Relaxed surfaces of Mg3Rh4Cd (R-3m)

Miller indices refer to the conventional cell with roughly a = 4.4 Å, c = 21.5 Å. A slab's termination, or an adsorbate's site, needn't be the most stable one. Unless it was free, the lattice is the bulk crystal's, which may come from another functional.

A (11-20) slab (5 Cd, 15 Mg and 20 Rh atoms), relaxed in r2SCAN:
40
Lattice="7.6373 0 0 2.5458 7.2126 0 0 0 23.1988" pbc="T T F"
Cd 5.092 3.606 6.983
Mg 0 0 7.193
Mg 2.531 1.829 7.152
Mg 7.652 5.384 7.152
Rh 7.593 2.639 7.28
Rh 2.59 4.573 7.28
Rh 5.088 0.886 7.37
Rh 5.095 6.327 7.37
Rh 3.852 2.676 9.337
Rh 6.331 4.537 9.337
Rh 1.293 0.873 9.392
Mg 6.389 1.81 9.441
Cd 1.273 3.606 9.397
Mg 3.794 5.402 9.441
Rh 8.89 6.34 9.392
Mg 3.819 0 9.467
Mg 0 0 11.599
Rh 5.11 0.871 11.599
Mg 2.577 1.828 11.599
Rh 7.657 2.661 11.599
Cd 5.092 3.606 11.599
Rh 2.526 4.551 11.599
Mg 7.606 5.384 11.599
Rh 5.073 6.342 11.599
Mg 3.819 0 13.731
Rh 1.293 0.873 13.807
Mg 6.389 1.81 13.757
Cd 1.273 3.606 13.802
Mg 3.794 5.402 13.757
Rh 8.89 6.34 13.807
Rh 3.852 2.676 13.861
Rh 6.331 4.537 13.861
Rh 5.088 0.886 15.829
Rh 5.095 6.327 15.829
Rh 7.593 2.639 15.919
Rh 2.59 4.573 15.919
Mg 0 0 16.005
Mg 2.531 1.829 16.047
Mg 7.652 5.384 16.047
Cd 5.092 3.606 16.216

A (01-18) slab (5 Cd, 15 Mg and 20 Rh atoms), relaxed in r2SCAN:
40
Lattice="4.4094 0 0 0 12.4787 0 0 0 23.2778" pbc="T T F"
Cd 2.205 3.185 7.015
Mg 2.205 0.024 7.176
Mg 2.205 6.236 7.199
Mg 2.205 9.315 7.22
Rh 0 1.668 7.344
Rh 0 4.733 7.389
Rh 0 7.784 7.396
Rh 0 10.804 7.351
Cd 0 0.022 9.43
Rh 2.205 1.648 9.381
Rh 2.205 4.696 9.43
Rh 2.205 7.754 9.431
Rh 2.205 10.896 9.367
Mg 0 3.159 9.478
Mg 0 6.231 9.506
Mg 0 9.341 9.501
Mg 2.205 0.045 11.595
Rh 0 1.604 11.637
Mg 2.205 3.13 11.639
Rh 0 4.657 11.64
Rh 0 7.765 11.628
Cd 2.205 9.369 11.639
Mg 2.205 6.215 11.683
Rh 0 10.974 11.65
Mg 0 0.03 13.771
Rh 2.205 1.564 13.847
Mg 0 3.101 13.8
Cd 0 6.238 13.848
Mg 0 9.398 13.777
Rh 2.205 10.985 13.847
Rh 2.205 4.612 13.896
Rh 2.205 7.843 13.911
Rh 0 1.527 15.889
Rh 0 4.592 15.934
Rh 0 7.935 15.927
Rh 0 10.955 15.882
Mg 2.205 0.024 16.078
Mg 2.205 6.236 16.101
Mg 2.205 9.424 16.058
Cd 2.205 3.075 16.262

A (10-11) slab (6 Cd, 18 Mg and 24 Rh atoms), relaxed in r2SCAN:
48
Lattice="7.6487 0 0 2.542 8.4445 0 0 0 25.6617" pbc="T T F"
Mg 0.047 0.043 7.192
Rh 8.803 4.351 7.686
Rh 5.351 0.665 7.964
Mg 2.635 1.613 8.101
Mg 3.631 5.659 8.192
Rh 7.729 2.272 8.597
Rh 8.883 6.66 8.599
Cd 6.227 7.207 8.89
Cd 5.128 3.139 8.963
Rh 3.754 8.065 9.442
Rh 2.524 3.774 9.687
Mg 7.56 4.636 9.993
Mg 6.402 0.42 10.2
Rh 3.795 1.169 10.44
Rh 4.987 5.369 10.467
Mg 1.258 1.862 10.964
Mg 2.517 6.172 10.99
Rh 7.594 6.907 11.32
Rh 6.404 2.716 11.416
Mg 5.08 7.676 11.851
Mg 3.886 3.439 11.998
Rh 1.3 4.184 12.302
Rh 0.039 0.002 12.414
Cd 5.095 0.769 12.831
Cd 6.366 4.991 12.831
Rh 2.503 1.535 13.248
Rh 3.784 5.798 13.36
Mg 8.846 6.543 13.664
Mg 7.653 2.306 13.811
Rh 6.328 7.265 14.246
Rh 5.139 3.075 14.341
Mg 2.567 3.81 14.671
Mg 3.826 8.12 14.698
Rh 6.396 0.368 15.222
Rh 7.746 4.613 15.194
Mg 3.789 1.117 15.461
Mg 5.172 5.346 15.669
Rh 2.56 6.208 15.975
Rh 1.33 1.917 16.219
Cd 7.605 6.843 16.699
Cd 6.505 2.775 16.771
Rh 3.849 3.322 17.063
Rh 5.003 7.71 17.065
Mg 1.453 4.322 17.469
Mg 10.098 8.369 17.56
Rh 4.839 0.872 17.698
Rh 3.929 5.631 17.976
Mg 2.495 1.494 18.47

A (0001) slab (4 Cd, 12 Mg and 16 Rh atoms), relaxed in r2SCAN with the first 14 atoms held:
32
Lattice="4.4094 0 0 0 7.6373 0 0 0 28.8053" pbc="T T F"
Mg 0 2.546 11.653
Mg 2.205 6.364 11.653
Rh 0 0 12.515
Rh 2.205 3.819 12.515
Cd 2.205 1.273 13.459
Cd 0 5.092 13.459
Rh 0 2.546 14.403
Rh 2.205 6.364 14.403
Mg 0 0 15.265
Mg 2.205 3.819 15.265
Rh 2.205 1.273 16.19
Rh 0 5.092 16.19
Mg 0 2.546 17.065
Mg 2.205 6.364 17.065
Rh 0 7.575 7.571
Mg 2.205 1.429 7.971
Mg 0 4.966 8.089
Rh 2.205 6.514 8.817
Rh 0 2.438 8.996
Mg 2.205 3.871 9.818
Mg 0 7.597 10.009
Rh 2.205 1.315 10.704
Rh 0 5.053 10.696
Rh 2.205 3.867 17.961
Rh 0 7.592 18.023
Mg 2.205 1.333 18.647
Mg 0 5.025 18.921
Rh 2.205 6.511 19.699
Rh 0 2.302 20.005
Cd 2.205 3.984 20.698
Rh 2.205 1.285 21.045
Cd 0 7.289 21.019

A (01-15) slab (8 Cd, 24 Mg and 32 Rh atoms), relaxed in r2SCAN with the first 24 atoms held:
64
Lattice="8.8188 0 0 2.2047 9.6192 0 0 0 25.8333" pbc="T T F"
Rh 2.205 0.541 10.804
Rh 6.614 0.541 10.804
Mg 2.205 8.624 11.146
Mg 6.614 8.624 11.146
Rh 4.409 7.136 11.53
Rh 8.819 7.136 11.53
Cd 2.205 5.586 11.86
Cd 6.614 5.586 11.86
Rh 4.409 4.036 12.19
Rh 8.819 4.036 12.19
Mg 2.205 2.547 12.574
Mg 6.614 2.547 12.574
Rh 4.409 1.011 12.917
Rh 8.819 1.011 12.917
Mg 4.409 9.132 13.292
Mg 8.819 9.132 13.292
Rh 2.205 7.634 13.667
Rh 6.614 7.634 13.667
Mg 4.409 6.098 14.01
Mg 8.819 6.098 14.01
Rh 2.205 4.609 14.394
Rh 6.614 4.609 14.394
Cd 4.409 3.059 14.724
Cd 8.819 3.059 14.724
Rh 8.737 5.773 7.536
Mg 6.401 4.529 7.571
Mg 2.328 4.574 7.64
Rh 8.795 3.23 8.097
Mg 2.049 1.519 8.225
Rh 4.376 2.897 8.192
Mg 6.738 1.514 8.25
Rh 4.364 0.221 8.748
Cd 8.745 8.205 8.812
Rh 2.227 9.611 8.794
Cd 4.475 8.064 8.858
Rh 6.695 6.542 9.289
Rh 2.124 6.669 9.277
Mg 4.391 5.14 9.743
Mg 8.857 5.065 9.894
Rh 6.589 3.535 10.023
Rh 2.245 3.507 10.059
Mg 8.817 2.033 10.463
Mg 4.422 2.031 10.564
Rh 2.209 1.501 15.136
Rh 6.611 1.488 15.107
Mg 8.817 0.02 15.317
Mg 4.41 0.014 15.443
Rh 4.372 8.138 15.796
Rh 8.853 8.126 15.817
Mg 6.604 6.661 15.97
Mg 2.221 6.553 16.131
Rh 4.537 5.059 16.611
Rh 8.724 5.134 16.562
Mg 6.686 3.472 16.936
Mg 2.146 3.606 16.938
Rh 8.843 1.859 17.143
Rh 4.392 2.072 17.151
Rh 2.208 8.728 17.686
Cd 2.316 0.532 17.815
Cd 6.509 0.541 17.789
Rh 6.621 8.408 17.835
Rh 6.604 5.814 18.27
Mg 4.247 7.135 18.268
Mg 8.986 7.134 18.284

A (11-23) slab (10 Cd, 30 Mg and 40 Rh atoms), relaxed in r2SCAN:
80
Lattice="7.6487 0 0 2.542 15.0617 0 0 0 24.922" pbc="T T F"
Cd 5.028 13.36 7.098
Rh 4.034 0.441 7.7
Mg 5.153 2.997 7.739
Mg 6.387 10.491 7.73
Rh 5.151 7.754 7.808
Rh 7.556 12.993 8.14
Mg 6.553 0.24 8.278
Rh 6.271 5.471 8.255
Mg 7.802 7.763 8.294
Rh 8.838 10.171 8.631
Rh 7.581 2.665 8.694
Mg 1.301 4.981 8.7
Mg 2.528 12.512 8.75
Rh 2.749 7.277 8.999
Rh 3.909 14.875 9.039
Cd 2.586 2.243 9.115
Cd 3.823 9.739 9.144
Rh 3.902 4.608 9.453
Rh 5.122 12.081 9.476
Mg 6.396 14.427 9.969
Rh 5.13 1.728 10.082
Mg 5.146 6.874 10.114
Rh 6.38 9.23 10.065
Mg 7.618 11.639 10.364
Mg 6.343 4.097 10.458
Rh 7.673 6.415 10.628
Rh 8.928 13.972 10.628
Mg 7.657 1.253 10.925
Mg 8.952 8.759 10.861
Rh 1.25 3.652 11.066
Rh 2.508 11.176 11.09
Cd 2.593 5.998 11.4
Cd 3.843 13.534 11.419
Rh 2.585 0.907 11.648
Rh 3.843 8.436 11.696
Mg 3.804 3.258 11.886
Mg 5.063 10.787 11.885
Rh 6.423 13.12 12.225
Rh 5.143 5.579 12.335
Mg 5.107 0.429 12.461
Mg 6.378 7.96 12.461
Rh 7.613 10.34 12.587
Rh 6.332 2.8 12.697
Mg 7.692 5.133 13.037
Mg 8.952 12.662 13.036
Rh 1.264 7.484 13.226
Rh 10.17 15.013 13.274
Cd 1.264 2.385 13.504
Cd 2.514 9.922 13.522
Rh 2.599 4.744 13.832
Rh 3.857 12.268 13.856
Mg 5.098 14.666 13.997
Mg 3.804 7.16 14.061
Rh 3.827 1.948 14.295
Rh 5.083 9.505 14.294
Mg 6.412 11.823 14.464
Mg 5.137 4.28 14.558
Mg 7.61 9.046 14.808
Rh 7.625 14.192 14.84
Rh 6.376 6.69 14.857
Mg 6.359 1.493 14.953
Rh 7.633 3.838 15.446
Rh 8.853 11.312 15.469
Cd 1.284 6.181 15.778
Cd 2.521 13.677 15.807
Rh 1.198 1.045 15.883
Rh 2.358 8.642 15.923
Mg 2.578 3.407 16.172
Mg 3.806 10.938 16.222
Rh 5.174 13.255 16.228
Rh 3.918 5.749 16.291
Mg 3.66 0.618 16.644
Mg 4.953 8.157 16.628
Rh 6.484 10.449 16.667
Rh 5.2 2.927 16.782
Rh 7.604 8.166 17.114
Rh 6.179 0.417 17.222
Mg 6.369 5.429 17.192
Mg 7.603 12.923 17.183
Cd 7.728 2.559 17.824

A (10-17) slab (10 Cd, 30 Mg and 40 Rh atoms), relaxed in r2SCAN:
80
Lattice="4.4094 0 0 0 22.9272 0 0 0 26.3931" pbc="T T F"
Mg 0 0.301 7.312
Rh 0 14.024 7.272
Rh 2.205 4.235 7.799
Mg 2.205 20.946 7.826
Mg 0 9.488 7.927
Cd 0 18.723 8.239
Rh 0 2.759 8.303
Cd 2.205 7.128 8.272
Rh 2.205 13.643 8.288
Rh 2.205 0.585 8.647
Rh 0 12.028 8.75
Mg 2.205 16.429 8.874
Mg 0 5.209 9.037
Rh 0 21.302 9.123
Rh 2.205 9.695 9.312
Mg 0 14.524 9.744
Rh 2.205 19.028 9.746
Mg 2.205 2.912 9.844
Rh 0 7.67 9.858
Mg 0 0.858 10.231
Mg 2.205 12.176 10.361
Rh 0 17.069 10.404
Rh 2.205 5.51 10.498
Cd 2.205 21.64 10.717
Cd 0 10.181 10.858
Rh 0 3.462 11.137
Rh 2.205 14.886 11.058
Mg 0 19.577 11.306
Mg 2.205 8.036 11.423
Rh 0 12.75 11.736
Rh 2.205 1.231 11.754
Mg 2.205 17.445 11.893
Mg 0 5.982 12.009
Rh 0 22.036 12.323
Rh 2.205 10.517 12.457
Mg 0 15.329 12.546
Mg 2.205 3.867 12.618
Rh 2.205 19.931 12.878
Rh 0 8.447 12.984
Cd 0 1.688 13.197
Cd 2.205 13.152 13.197
Rh 0 17.857 13.409
Rh 2.205 6.374 13.515
Mg 0 10.976 13.847
Mg 2.205 22.437 13.775
Rh 2.205 15.787 13.937
Rh 0 4.268 14.07
Mg 0 20.322 14.384
Mg 2.205 8.859 14.5
Rh 2.205 2.146 14.639
Rh 0 13.554 14.657
Mg 2.205 18.269 14.97
Mg 0 6.727 15.087
Rh 2.205 11.418 15.335
Rh 0 22.842 15.256
Cd 0 16.123 15.535
Cd 2.205 4.665 15.676
Rh 2.205 20.794 15.895
Rh 0 9.235 15.989
Mg 2.205 14.128 16.032
Mg 0 2.519 16.162
Mg 2.205 0.465 16.549
Rh 0 18.634 16.535
Rh 2.205 7.277 16.647
Mg 0 11.781 16.649
Rh 2.205 16.609 17.081
Rh 0 5.003 17.27
Mg 0 21.095 17.356
Mg 2.205 9.875 17.519
Rh 0 14.277 17.643
Rh 2.205 2.792 17.746
Rh 0 0.618 18.09
Rh 2.205 12.661 18.105
Cd 2.205 19.176 18.121
Cd 0 7.581 18.154
Mg 0 16.816 18.466
Mg 2.205 5.358 18.567
Rh 2.205 22.07 18.594
Mg 0 3.076 19.081
Rh 0 12.28 19.121

A (11-26) slab (12 Cd, 36 Mg and 48 Rh atoms), relaxed in r2SCAN:
96
Lattice="8.8287 0 0 -4.4045 14.6259 0 0 0 25.6663" pbc="T T F"
Cd 0.026 14.606 7.138
Mg 0.036 0.102 7.347
Rh 2.257 7.662 7.657
Rh -0.144 2.63 7.911
Rh 4.559 2.556 7.896
Rh -2.233 9.167 8.006
Mg 4.38 5.323 8.061
Mg 0.041 5.383 8.069
Mg -2.172 12.651 8.165
Mg 2.221 12.788 8.228
Rh -0.055 7.997 8.532
Rh 2.249 0.716 8.559
Rh 6.622 0.838 8.593
Rh 4.501 7.955 8.679
Cd 2.222 3.394 8.919
Cd 0.064 10.659 8.913
Mg 4.413 10.633 9.069
Mg 6.611 3.485 9.166
Rh 6.572 6.155 9.374
Rh 0.039 13.303 9.504
Rh 4.426 13.266 9.473
Rh 2.272 6.034 9.552
Mg 2.194 8.734 10.017
Mg 0.029 1.312 10.094
Mg 4.42 1.314 10.103
Rh 0.042 4.021 10.434
Mg -2.172 8.629 10.357
Rh -2.198 11.253 10.375
Rh 4.394 4.018 10.474
Rh 2.222 11.363 10.47
Cd -0.026 6.702 10.895
Cd -2.19 13.975 10.924
Mg 2.231 14.004 10.939
Mg 4.448 6.631 11.012
Rh 2.258 2.041 11.442
Rh 4.353 9.31 11.416
Rh 6.606 2.001 11.453
Rh 0.092 9.381 11.472
Mg 6.618 4.676 11.839
Mg 2.239 4.658 11.914
Mg -0.001 12.004 11.858
Mg 4.445 11.959 11.872
Rh 4.442 0.008 12.403
Rh 2.223 7.33 12.35
Rh 4.412 14.605 12.388
Rh 6.619 7.266 12.483
Cd 0.021 2.659 12.818
Mg 4.419 2.658 12.82
Cd -2.203 9.978 12.849
Mg 2.227 9.979 12.846
Rh 0.027 5.371 13.183
Rh 4.423 5.307 13.316
Rh 2.204 12.629 13.263
Rh -2.17 12.657 13.278
Mg 6.647 0.632 13.808
Mg 2.201 0.677 13.794
Mg 0.029 7.961 13.827
Mg 4.407 7.979 13.752
Rh 2.293 3.326 14.25
Rh 6.554 3.255 14.194
Rh 0.04 10.635 14.213
Rh 4.388 10.595 14.224
Mg 2.198 6.005 14.655
Mg 0.011 13.258 14.727
Cd 4.432 13.288 14.742
Cd 6.672 5.935 14.771
Rh 4.424 1.273 15.197
Rh -2.225 8.615 15.233
Rh 2.252 8.618 15.192
Rh 0.016 1.383 15.291
Mg -0.011 4.008 15.309
Mg 4.452 3.903 15.649
Mg -2.211 11.325 15.573
Mg 2.227 11.322 15.564
Rh 4.374 6.602 16.115
Rh -2.184 13.996 16.193
Rh 2.202 13.959 16.162
Rh 0.074 6.482 16.293
Mg 0.035 9.151 16.5
Mg 2.234 2.004 16.597
Cd 4.424 9.242 16.747
Cd 6.582 1.978 16.754
Rh 2.145 4.681 16.987
Rh 6.701 4.639 17.134
Rh 0.024 11.798 17.074
Rh 4.397 11.92 17.108
Mg 0.021 14.474 17.438
Mg 4.414 14.612 17.501
Mg 2.266 7.313 17.605
Mg 6.605 7.253 17.597
Rh 0.05 3.469 17.661
Rh -2.039 10.006 17.755
Rh 2.087 10.08 17.77
Rh 4.389 4.974 18.01
Mg -2.219 12.534 18.32
Cd 2.216 12.656 18.528
